Relaxed structures: Fm-3m Au(100) on P-6m2 MoC(10-10)

1 cell of Au(100) on 1 of MoC(10-10), with [01-1] along [0001]; the film is strained by +0.1% and −3.0% in the plane and +2.3% along its normal. The learned potential PET-MAD placed the film on the substrate, for up to three pairs of terminations. DFT then relaxed up to 6 Å on each side of the interface, with the rest of the substrate held and the rest of the film rigid, and the same atoms of each slab alone.

The interface (Au6C5Mo5), relaxed in r2SCAN+rVV10:
16
Lattice="2.8197 0 0 0 2.9088 0 0 0 38.4" pbc="T T F"
Mo 2.819 2.904 7.606
C 1.408 1.449 8.306
Mo 2.819 1.454 10.031
C 1.405 0 10.874
Mo 0 0 12.55
C 1.41 1.454 13.389
Mo 2.819 1.457 15.065
C 1.409 2.908 15.885
Mo 0 2.883 17.565
C 1.409 1.451 18.218
Au 1.408 2.24 20.225
Au 2.818 0.702 22.343
Au 1.408 2.145 24.457
Au 2.817 0.69 26.539
Au 1.404 2.137 28.657
Au 2.816 0.684 30.756

The strained slab of Fm-3m Au(100) alone (Au6), relaxed in r2SCAN+rVV10:
6
Lattice="2.8197 0 0 0 2.9088 0 0 0 24" pbc="T T F"
Au 1.417 2.149 6.825
Au 0.005 0.695 8.87
Au 1.411 2.149 10.948
Au 2.817 0.693 13.049
Au 1.403 2.14 15.167
Au 2.815 0.687 17.266
